Relaxed point defects in PbZrO3 (Pbam)

Each is one defect in a periodic cell, named by the atoms that it adds and removes. Nearby atoms may have rearranged, and its site needn't be the most stable one. Unless it was free, the lattice is the bulk crystal's, which may come from another functional.

Fe in place of one Zr atom (FeO48Pb16Zr15, charge -2, atomic moments summing to 3.9 μB), loosely relaxed in r2SCAN:
80
Lattice="-5.9167 0 8.221 5.9167 0 8.221 0 11.8255 0" pbc="T T T"
O -0.194 9.026 1.784
O 0.231 2.748 1.922
Fe 1.372 4.385 2.022
O 0.129 6.111 2.142
Zr -1.436 7.377 2.055
O -0.024 11.802 2.426
Pb 1.151 1.664 3.925
Pb 1.631 7.127 3.959
O -1.338 1.817 4.112
Pb -1.783 4.471 4.144
O -1.578 7.733 4.109
O 1.284 9.978 4.111
Pb -1.142 10.405 4.084
O 1.612 4.135 4.154
O -2.938 5.896 5.752
O 2.915 5.963 5.833
O -0.082 11.741 5.854
O -3.011 0.045 6
O -0.027 5.886 6.002
O 2.964 0.003 6.052
Zr 1.538 10.366 6.126
Zr -1.52 1.461 6.16
Zr 4.375 1.478 6.17
Zr 1.428 4.445 6.18
Zr -1.438 7.378 6.2
Zr -4.371 10.341 6.2
O -3.116 8.748 6.252
O 0.197 2.8 6.409
O -2.757 3.092 6.379
O 3.14 3.082 6.457
O 2.841 8.815 6.486
O -0.121 8.934 6.481
O -1.186 1.146 8.226
O 4.765 1.174 8.223
Pb 1.227 1.55 8.217
O -4.141 4.75 8.173
O 1.806 4.779 8.241
O 4.155 7.044 8.212
O -1.785 7.065 8.22
Pb 1.758 7.469 8.173
Pb -1.176 10.285 8.176
Pb 4.691 10.269 8.192
O -4.719 10.706 8.219
O 1.174 10.717 8.217
Pb -4.689 1.6 8.279
Pb -1.838 4.362 8.293
Pb 4.177 4.398 8.253
Pb -4.274 7.157 8.466
O 0.202 2.819 10.045
O 3.143 3.071 10.004
O 2.767 8.752 10.023
O -0.175 9.009 9.98
O -2.715 3.08 10.113
O -3.14 8.735 10.093
Zr -1.515 1.423 10.283
Zr 4.377 1.465 10.269
Zr 1.427 4.455 10.289
Zr -1.41 7.397 10.284
Zr -4.383 10.337 10.279
Zr 1.523 10.365 10.271
O -3.001 0.03 10.413
O -0.008 5.895 10.394
O 2.955 11.82 10.42
O -2.994 5.956 10.546
O 3.016 5.874 10.637
O -0.004 11.814 10.664
Pb -1.955 4.383 12.107
O -1.343 1.832 12.343
O 1.667 4.058 12.319
O -1.523 7.731 12.318
O 1.3 9.983 12.325
Pb 1.161 1.461 12.396
Pb 1.829 7.44 12.422
Pb -1.138 10.328 12.399
O -0.015 11.811 13.999
O 0.039 5.953 14.28
Zr -1.451 7.354 14.342
Zr 1.415 4.454 14.373
O 0.214 2.793 14.583
O -0.212 9.037 14.587

Fe in place of one Zr atom (FeO48Pb16Zr15, atomic moments summing to 3.9 μB), loosely relaxed in r2SCAN:
80
Lattice="-5.9167 0 8.221 5.9167 0 8.221 0 11.8255 0" pbc="T T T"
O -0.161 8.972 1.788
O 0.288 3.066 1.896
Fe 1.387 4.523 2.068
Zr -1.456 7.404 2.052
O -0.12 5.851 2.259
O 0.051 0.098 2.38
Pb -1.597 4.469 3.821
O 1.525 4.212 3.973
Pb 1.149 1.537 4.065
O -1.298 1.867 4.106
Pb 1.732 7.261 4.07
O -1.689 7.734 4.119
O 1.326 9.987 4.111
Pb -1.133 10.325 4.261
O 0.068 0.053 5.784
O 2.909 5.928 5.834
O -2.96 5.877 5.909
O 0.053 5.98 5.986
O -2.813 11.712 6.017
O 3.042 11.779 6.035
Zr 1.427 4.456 6.143
Zr -1.526 1.505 6.152
Zr 4.42 1.493 6.17
Zr -1.437 7.337 6.18
Zr -4.353 10.388 6.184
Zr 1.568 10.376 6.156
O 3.096 3.067 6.251
O -0.265 9.069 6.328
O 0.156 2.847 6.369
O -3.214 8.667 6.363
O -2.894 2.974 6.533
O 2.782 8.748 6.458
O -1.133 1.113 8.212
Pb 1.228 1.558 8.151
Pb 4.214 4.387 8.191
O 1.752 4.666 8.198
O 4.143 7.003 8.216
O -1.783 7.078 8.225
Pb 1.777 7.446 8.207
Pb -1.213 10.306 8.2
Pb 4.741 10.264 8.186
O -4.696 10.608 8.216
O 1.152 10.681 8.215
O 4.707 1.321 8.253
Pb -4.643 1.795 8.301
Pb -1.834 4.39 8.327
Pb -4.191 7.411 8.27
O -4.25 4.603 8.389
O 2.833 8.797 9.937
O -3.139 8.713 10.05
O -0.12 8.908 10.031
O 0.307 2.713 10.081
O -2.656 3.068 10.137
O 3.258 3.194 10.156
Zr -1.491 1.39 10.267
Zr 4.353 1.423 10.286
Zr 1.409 4.469 10.275
O -0.185 5.753 10.348
Zr -1.422 7.412 10.268
Zr 1.538 10.342 10.282
Zr -4.379 10.362 10.284
O 2.906 0.066 10.401
O -2.915 11.781 10.439
O -3.187 5.84 10.496
O 2.868 5.965 10.611
O -0.002 11.752 10.693
Pb -1.876 4.314 12.148
Pb 1.169 1.522 12.26
O -1.252 1.833 12.327
O 1.498 4.102 12.339
O -1.676 7.621 12.303
O 1.384 9.948 12.329
Pb -1.132 10.368 12.429
Pb 1.798 7.414 12.476
O 0.021 11.812 14.019
Zr 1.45 4.442 14.336
O 0.045 5.941 14.339
Zr -1.446 7.329 14.362
O -0.229 9.006 14.571
O 0.166 2.846 14.664

Fe in place of one Zr atom (FeO48Pb16Zr15, charge +2, atomic moments summing to 2 μB), loosely relaxed in r2SCAN:
80
Lattice="-5.9167 0 8.221 5.9167 0 8.221 0 11.8255 0" pbc="T T T"
O 0.317 3.132 1.809
O -0.153 8.951 1.761
Zr -1.396 7.343 2.044
Fe 1.47 4.482 2.068
O 0.141 5.818 2.186
O 0.046 0.098 2.394
O 1.542 4.188 3.919
Pb -1.721 4.424 4.009
Pb 1.778 7.273 4.03
Pb 1.135 1.53 4.106
O -1.318 1.891 4.101
O -1.613 7.686 4.095
O 1.321 9.943 4.107
Pb -1.138 10.294 4.243
O 0.028 0.027 5.776
O 2.899 5.947 5.753
O -2.948 5.872 5.864
O 0.03 5.939 5.988
O -2.892 11.763 5.982
O 2.994 11.812 6.025
Zr -1.548 1.484 6.159
Zr 4.393 1.482 6.177
O 3.148 3.132 6.235
Zr 1.426 4.456 6.171
Zr -1.417 7.35 6.186
Zr -4.374 10.362 6.176
Zr 1.556 10.36 6.171
O 0.187 2.825 6.344
O -3.183 8.684 6.324
O -0.244 9.054 6.352
O -2.835 3.04 6.514
O 2.799 8.757 6.499
O -1.185 1.153 8.222
Pb 1.173 1.544 8.208
O 1.763 4.703 8.19
O -1.791 7.041 8.225
O 4.164 6.987 8.217
Pb 1.796 7.428 8.237
Pb 4.709 10.234 8.196
Pb -1.228 10.317 8.215
O -4.719 10.694 8.21
O 1.15 10.704 8.22
O 4.725 1.323 8.261
Pb -4.694 1.667 8.295
Pb 4.247 4.34 8.265
Pb -1.802 4.399 8.306
Pb -4.185 7.366 8.276
O -4.199 4.747 8.394
O 0.173 2.815 10.043
O -3.157 8.703 10.042
O 2.843 8.742 10.005
O -0.143 8.943 10.001
O -2.874 3.149 10.136
O 3.192 3.121 10.111
Zr -1.544 1.447 10.289
Zr 4.308 1.391 10.307
Zr 1.421 4.446 10.283
Zr -1.4 7.4 10.266
Zr 1.519 10.321 10.28
Zr -4.389 10.361 10.269
O 2.894 0.026 10.422
O -0.054 5.861 10.381
O -2.946 11.812 10.437
O -3.099 5.831 10.554
O 2.98 5.898 10.592
O -0.04 11.807 10.646
Pb 1.134 1.474 12.33
O -1.299 1.853 12.325
O 1.602 4.085 12.348
Pb -1.855 4.37 12.268
O -1.682 7.683 12.301
O 1.321 9.957 12.318
Pb 1.839 7.4 12.419
Pb -1.178 10.385 12.386
O -0.006 11.821 13.988
O 0.009 5.903 14.286
Zr 1.445 4.436 14.369
Zr -1.434 7.348 14.36
O 0.21 2.804 14.644
O -0.215 9 14.609

Fe in place of one Zr atom (FeO48Pb16Zr15, charge +4, atomic moments summing to 2 μB), loosely relaxed in r2SCAN:
80
Lattice="-5.9167 0 8.221 5.9167 0 8.221 0 11.8255 0" pbc="T T T"
O -0.151 8.991 1.819
O 0.353 2.935 1.885
Fe 1.454 4.448 2.053
O 0.096 5.601 2.293
O 0.134 0.201 2.535
Pb 0.835 1.731 3.952
O 1.555 3.765 4.021
Pb -1.675 4.587 4.021
O -1.368 1.966 4.085
O -1.652 7.694 4.113
O 1.372 9.756 4.121
Pb 1.814 7.329 4.153
Pb -1.17 10.285 4.23
O 0.314 0.264 5.517
O 2.906 5.915 5.672
O -2.9 5.85 5.937
O 0.127 6.055 5.869
O -2.707 11.666 6.027
O 3.153 11.695 6.05
Zr 4.411 1.515 6.19
Zr -1.573 1.557 6.188
Zr 1.449 4.446 6.23
Zr -1.404 7.384 6.198
Zr -4.333 10.413 6.174
Zr 1.602 10.382 6.172
O 0.09 2.919 6.35
O -3.225 8.639 6.343
O -0.319 9.19 6.326
O 3.105 3.089 6.386
O 2.743 8.708 6.432
O -2.911 2.997 6.535
O -1.178 1.133 8.2
Pb 1.196 1.549 8.235
O 1.706 4.775 8.21
O -1.768 7.029 8.243
O 4.169 7.002 8.207
Pb -4.185 7.417 8.239
Pb 1.75 7.446 8.233
Pb 4.72 10.304 8.152
Pb -1.251 10.355 8.243
O -4.685 10.658 8.239
O 1.146 10.721 8.178
O 4.758 1.179 8.266
Pb -4.669 1.638 8.275
Pb -1.783 4.424 8.319
Pb 4.267 4.405 8.285
O -4.252 4.735 8.507
O 3.132 3.113 10.042
O -3.105 8.737 10.008
O 2.864 8.775 9.984
O -0.077 8.906 10.014
O 0.191 2.8 10.071
O -2.811 3.178 10.119
Zr 4.26 1.46 10.235
Zr -1.562 1.464 10.294
Zr 1.4 4.484 10.292
Zr -1.384 7.447 10.276
Zr 4.429 7.456 10.259
Zr -4.351 10.326 10.283
Zr 1.501 10.351 10.291
O 2.914 0.032 10.38
O -0.171 5.794 10.401
O -2.986 0.036 10.523
O 2.987 5.889 10.587
O -0.027 11.811 10.629
O -3.232 5.775 10.773
Pb 1.15 1.498 12.243
Pb -1.775 4.369 12.225
O -1.29 1.833 12.342
O -1.734 7.703 12.306
O 1.43 9.996 12.326
O 1.537 4.125 12.361
Pb 1.777 7.474 12.52
Pb -1.2 10.442 12.473
O 0.1 0.046 14.026
Zr 1.428 4.44 14.341
O 0.051 5.97 14.31
Zr -1.414 7.373 14.376
O -0.222 9.039 14.545
O 0.126 2.896 14.721

Fe in place of one Zr atom (FeO48Pb16Zr15, charge -4, atomic moments summing to 3.9 μB), loosely relaxed in r2SCAN:
80
Lattice="-5.9167 0 8.221 5.9167 0 8.221 0 11.8255 0" pbc="T T T"
O -0.17 9.053 1.878
Zr -1.418 7.397 2.061
O 0.22 2.672 2.152
O 0.018 5.976 2.242
O -0.08 11.805 2.461
Pb 1.303 1.608 3.822
Pb -1.706 4.425 3.912
Pb 1.495 6.919 4.023
O -1.632 1.811 4.138
O 1.677 4.356 4.104
O -1.499 7.745 4.103
O 1.291 10.031 4.121
Pb -1.115 10.38 4.08
O -2.893 5.901 5.746
O -0.083 11.758 5.832
O 2.977 5.976 5.9
O 0.057 5.944 5.953
O -3.004 0.03 6.07
O 2.944 0.024 6.104
Zr 4.402 1.471 6.129
Zr 1.543 10.366 6.129
Zr -1.52 1.456 6.151
O 0.199 2.778 6.243
Zr -4.418 4.409 6.215
Zr 1.421 4.392 6.193
Zr -1.412 7.394 6.169
O -3.087 8.744 6.201
Zr -4.353 10.342 6.22
O 3.156 3.121 6.317
O 2.882 8.839 6.512
O -0.072 8.941 6.483
O -2.823 3.047 6.564
O -1.111 1.15 8.217
O 4.708 1.406 8.212
Pb 1.241 1.459 8.175
O -5.134 4.014 8.173
Pb 4.285 4.393 8.2
O 1.669 4.683 8.234
O 4.264 7.084 8.232
O -1.657 7.176 8.224
Pb 1.773 7.487 8.191
Pb -1.158 10.242 8.248
Pb 4.734 10.223 8.194
O -4.681 10.616 8.241
O 1.182 10.793 8.206
Pb -4.711 1.744 8.295
Pb -1.856 4.508 8.292
Pb -4.143 6.874 8.419
O 2.866 8.838 9.945
O 0.023 8.884 9.858
Fe -4.427 4.47 10.025
O -2.732 3.103 10.107
O 3.245 3.207 10.097
Zr -1.513 1.424 10.248
O 0.297 2.692 10.227
O -2.853 8.971 10.186
O 2.866 0.076 10.315
Zr 4.379 1.476 10.296
Zr 1.412 4.444 10.269
Zr -1.365 7.436 10.332
Zr -4.34 10.298 10.268
Zr 1.53 10.366 10.292
O -3.139 0.165 10.408
O -0.005 5.87 10.479
O -2.946 6.039 10.562
O 2.94 5.963 10.619
O -0.175 11.64 10.556
Pb -1.936 4.334 12.156
O -1.477 1.719 12.29
O 1.74 4.059 12.34
O 1.281 10.007 12.32
Pb 1.229 1.614 12.383
O -1.312 7.758 12.357
Pb -1.149 10.352 12.446
Pb 1.764 7.357 12.495
O -0.061 11.761 14.075
O 0.232 2.717 14.214
O 0.163 6 14.304
Zr -1.405 7.352 14.371
O -0.187 9.039 14.621

Fe in place of one Zr atom (FeO48Pb16Zr15, charge -3, atomic moments summing to 3.2 μB), relaxed in r2SCAN:
80
Lattice="-5.9167 0 8.221 5.9167 0 8.221 0 11.8255 0" pbc="T T T"
O -0.274 9.067 1.847
O 0.144 2.686 2.046
Zr -1.386 7.347 2.041
O 0.26 6.202 2.131
O -0.033 11.745 2.383
Pb 1.303 1.872 3.833
Pb 1.676 7.233 3.926
Pb -1.152 10.412 4.014
O -1.496 1.79 4.136
O -1.587 7.629 4.117
O 1.313 9.982 4.108
O 1.735 4.091 4.211
Pb -1.755 4.461 4.167
O -2.937 5.845 5.948
O 2.973 5.922 5.85
O -0.151 11.656 5.912
O -3.076 0.092 5.979
O -0.02 5.868 6.024
Zr 1.538 10.361 6.117
O 2.945 11.814 6.118
Zr -1.499 1.451 6.164
Zr 4.378 1.47 6.151
Zr 1.433 4.45 6.211
Zr -1.418 7.383 6.198
O -3.057 8.789 6.24
Zr -4.382 10.332 6.201
O 0.227 2.762 6.36
O -2.758 3.086 6.492
O 3.166 3.097 6.501
O 2.834 8.792 6.472
O -0.068 8.881 6.478
O -4.837 4.178 8.121
Pb -1.176 10.326 8.111
O -1.135 1.085 8.22
O 4.714 1.224 8.209
Pb 1.254 1.537 8.213
O 4.176 7.076 8.222
Pb 1.752 7.456 8.169
Pb 4.72 10.334 8.219
O -4.708 10.577 8.219
O 1.183 10.682 8.234
Pb -1.769 4.405 8.276
Pb 4.215 4.376 8.308
O 1.768 4.799 8.256
O -1.716 7.165 8.256
Pb -4.613 1.852 8.385
Pb -4.217 7.287 8.386
Fe -4.132 4.806 9.782
O -2.843 2.942 9.927
O 0.116 2.892 10.045
O 3.046 2.979 9.962
O -0.245 9.091 10.049
O -3.27 8.588 10.138
O 2.684 8.641 10.13
Zr -1.495 1.448 10.287
Zr 4.387 1.462 10.273
Zr 1.44 4.437 10.291
Zr -1.363 7.408 10.311
Zr -4.383 10.365 10.273
Zr 1.516 10.369 10.274
O -2.894 11.728 10.331
O 0.14 6.025 10.432
O 3.033 11.693 10.424
O 3.136 5.763 10.592
O 0.056 0.032 10.693
O -2.809 5.888 10.763
O -1.647 1.752 12.306
O 1.773 4.061 12.31
Pb -1.885 4.399 12.35
Pb 1.852 7.516 12.314
O -1.527 7.781 12.34
O 1.292 9.94 12.33
Pb -1.162 10.38 12.339
Pb 1.326 1.429 12.529
O -0.039 11.781 13.962
O 0.202 2.719 14.235
O 0.005 5.923 14.209
Zr 1.388 4.451 14.334
Zr -1.431 7.396 14.358
O -0.187 9.027 14.598

Fe in place of one Zr atom (FeO48Pb16Zr15, charge -1, atomic moments summing to 4.8 μB), loosely relaxed in r2SCAN:
80
Lattice="-5.9167 0 8.221 5.9167 0 8.221 0 11.8255 0" pbc="T T T"
O -0.151 8.958 1.773
O 0.249 2.827 1.91
Fe 1.331 4.471 2.054
O 0.037 5.91 2.139
Zr -1.426 7.357 2.058
O -0.025 11.804 2.405
Pb 1.154 1.679 3.945
Pb 1.771 7.27 4.02
O -1.325 1.826 4.104
O 1.592 4.149 4.058
Pb -1.797 4.471 4.13
O -1.607 7.713 4.108
O 1.308 9.976 4.109
Pb -1.127 10.418 4.106
O -2.961 5.894 5.802
O 2.9 5.965 5.821
O -0.073 11.741 5.852
O -2.983 0.025 5.99
O 2.979 0 6.045
O -0.04 5.876 6.008
Zr 1.546 10.379 6.136
Zr -1.519 1.47 6.157
Zr 4.383 1.483 6.165
Zr 1.422 4.462 6.152
Zr -1.426 7.377 6.187
Zr -4.363 10.349 6.192
O -3.134 8.726 6.301
O 0.212 2.796 6.357
O -2.772 3.082 6.402
O 3.141 3.096 6.372
O 2.818 8.79 6.469
O -0.128 8.938 6.468
O -1.177 1.167 8.222
O 4.757 1.213 8.225
Pb 1.22 1.567 8.199
Pb 4.166 4.398 8.222
O 1.778 4.736 8.216
O 4.145 7.022 8.215
O -1.789 7.063 8.224
Pb 1.756 7.478 8.186
Pb -1.165 10.293 8.181
Pb 4.719 10.264 8.208
O -4.716 10.688 8.218
O 1.184 10.709 8.222
Pb -4.68 1.638 8.277
Pb -1.842 4.361 8.322
O -4.195 4.675 8.268
Pb -4.202 7.259 8.408
O 0.203 2.81 10.043
O 3.151 3.093 10.035
O 2.811 8.757 10.012
O -0.15 8.974 9.993
O -2.743 3.092 10.145
O -3.136 8.733 10.075
Zr -1.511 1.433 10.282
Zr 4.37 1.47 10.267
Zr 1.424 4.452 10.287
Zr -1.403 7.388 10.276
Zr -4.375 10.357 10.276
Zr 1.541 10.359 10.278
O -2.98 0.02 10.418
O 2.951 0.016 10.422
O -0.049 5.861 10.399
O -3.038 5.939 10.525
O 2.967 5.898 10.636
O -0.012 11.795 10.658
Pb -1.919 4.374 12.137
O -1.316 1.836 12.335
O 1.633 4.068 12.336
O -1.631 7.704 12.319
O 1.325 9.977 12.326
Pb 1.165 1.472 12.387
Pb 1.832 7.423 12.427
Pb -1.129 10.36 12.396
O -0.013 11.805 13.997
O 0.022 5.931 14.29
Zr 1.419 4.449 14.392
Zr -1.437 7.357 14.369
O 0.219 2.788 14.594
O -0.206 9.016 14.588

Fe in place of one Zr atom (FeO48Pb16Zr15, charge +1, atomic moments summing to 2.9 μB), relaxed in r2SCAN:
80
Lattice="-5.9167 0 8.221 5.9167 0 8.221 0 11.8255 0" pbc="T T T"
O -0.13 8.932 1.772
O 0.314 3.071 1.883
Zr -1.427 7.374 2.039
Fe 1.455 4.481 2.071
O 0.064 5.742 2.194
O 0.019 0.073 2.393
Pb -1.586 4.406 3.829
O 1.513 4.216 3.945
Pb 1.149 1.527 4.055
O -1.314 1.88 4.101
Pb 1.748 7.266 4.085
O -1.622 7.66 4.102
O 1.319 9.993 4.112
Pb -1.134 10.313 4.272
O 0.046 0.049 5.797
O 2.943 5.906 5.791
O -2.94 5.862 5.935
O 0.084 5.99 6.029
O -2.848 11.733 5.999
O 3.038 11.776 6.028
Zr -1.545 1.503 6.154
Zr 4.405 1.489 6.17
O 3.106 3.085 6.241
Zr 1.43 4.446 6.157
Zr -1.416 7.336 6.183
Zr -4.362 10.379 6.179
Zr 1.565 10.371 6.162
O -3.206 8.665 6.319
O -0.262 9.07 6.343
O 0.139 2.86 6.363
O -2.896 2.996 6.537
O 2.768 8.726 6.45
O -1.189 1.161 8.226
Pb 1.175 1.544 8.177
Pb 4.242 4.359 8.208
O 1.762 4.669 8.189
O 4.165 7 8.216
O -1.782 7.055 8.227
Pb 1.775 7.428 8.208
Pb 4.741 10.247 8.196
Pb -1.21 10.325 8.204
O -4.704 10.643 8.211
O 1.162 10.682 8.22
O 4.696 1.309 8.253
Pb -4.669 1.746 8.275
Pb -1.831 4.427 8.313
Pb -4.187 7.384 8.266
O -4.241 4.669 8.438
O -3.118 8.737 10.035
O 2.873 8.771 9.997
O -0.117 8.918 10.006
O 0.217 2.778 10.06
O -2.856 3.146 10.169
O 3.239 3.166 10.158
Zr -1.544 1.445 10.287
Zr 4.324 1.394 10.283
Zr 1.414 4.467 10.272
Zr -1.412 7.411 10.271
Zr 1.523 10.318 10.281
Zr -4.378 10.353 10.281
O -2.968 0.012 10.443
O 2.87 0.059 10.418
O -0.11 5.815 10.356
O -3.132 5.828 10.539
O 2.953 5.914 10.581
O -0.049 11.79 10.643
Pb -1.858 4.381 12.228
Pb 1.143 1.487 12.255
O -1.283 1.847 12.322
O 1.53 4.111 12.34
O -1.665 7.647 12.305
O 1.334 9.967 12.319
Pb -1.163 10.373 12.427
Pb 1.827 7.413 12.474
O 0.021 0.008 13.999
Zr 1.453 4.435 14.325
O 0.052 5.945 14.314
Zr -1.43 7.343 14.364
O -0.235 9.025 14.579
O 0.153 2.858 14.673

Fe in place of one Zr atom (FeO48Pb16Zr15, charge +3, atomic moments summing to 2.9 μB), loosely relaxed in r2SCAN:
80
Lattice="-5.9167 0 8.221 5.9167 0 8.221 0 11.8255 0" pbc="T T T"
O 0.312 3.104 1.772
O -0.096 8.92 1.759
Fe 1.383 4.513 1.997
Zr -1.452 7.385 2.031
O 0.054 5.734 2.129
O 0.007 0.079 2.364
O 1.545 4.13 3.912
Pb -1.702 4.409 3.913
Pb 1.171 1.488 4.036
O -1.341 1.895 4.089
O -1.559 7.628 4.101
O 1.316 10.014 4.106
Pb 1.703 7.415 4.165
Pb -1.154 10.28 4.277
O 3.285 5.568 5.502
O 0.079 0.078 5.83
O -2.801 5.787 5.984
O 0.293 6.124 6.025
O -2.844 11.727 5.978
O 3.082 11.763 5.969
Zr -1.54 1.49 6.144
Zr 4.409 1.545 6.185
Zr 1.453 4.407 6.162
Zr -1.364 7.321 6.19
Zr -4.37 10.391 6.166
Zr 1.58 10.383 6.168
O 2.663 8.581 6.316
O -3.196 8.661 6.31
O -0.277 9.112 6.32
O 0.08 2.948 6.358
O -2.919 2.972 6.536
O 2.967 2.962 6.495
Pb 1.236 1.542 8.134
O -1.238 1.196 8.236
O 4.695 1.284 8.241
Pb -4.672 1.679 8.239
Pb -1.78 4.421 8.192
O 1.666 4.799 8.201
O 4.13 7.029 8.166
Pb -4.181 7.381 8.244
Pb 1.74 7.441 8.23
Pb -1.2 10.285 8.182
O -4.704 10.682 8.206
O 1.185 10.653 8.227
Pb 4.264 4.339 8.257
O -1.683 7.062 8.251
Pb 4.752 10.263 8.255
O -4.218 4.773 8.414
O 0.273 2.742 10.045
O -3.062 8.777 10.05
O 2.917 8.826 10.032
O -0.076 8.87 10.038
O 3.184 3.165 10.118
O -2.805 3.253 10.139
Zr -1.492 1.452 10.248
Zr 4.313 1.398 10.282
Zr 1.4 4.444 10.282
Zr -1.46 7.441 10.31
Zr 1.524 10.307 10.301
Zr -4.365 10.384 10.278
O 2.826 0.102 10.442
O -2.99 0.092 10.501
O 2.889 5.953 10.537
O -3.159 5.866 10.601
O -0.084 0.016 10.732
O -0.407 5.532 10.747
Pb -2.058 4.417 11.922
Pb 1.248 1.48 12.232
O -1.382 2.327 12.335
O -1.651 7.745 12.327
O 1.335 9.969 12.332
O 1.663 4.115 12.356
Pb 1.819 7.44 12.521
Pb -1.213 10.361 12.468
O 0.038 0.108 13.944
Zr 1.456 4.443 14.343
O 0.233 6.098 14.306
Zr -1.374 7.345 14.346
O -0.257 9.059 14.579
O 0.1 2.956 14.745
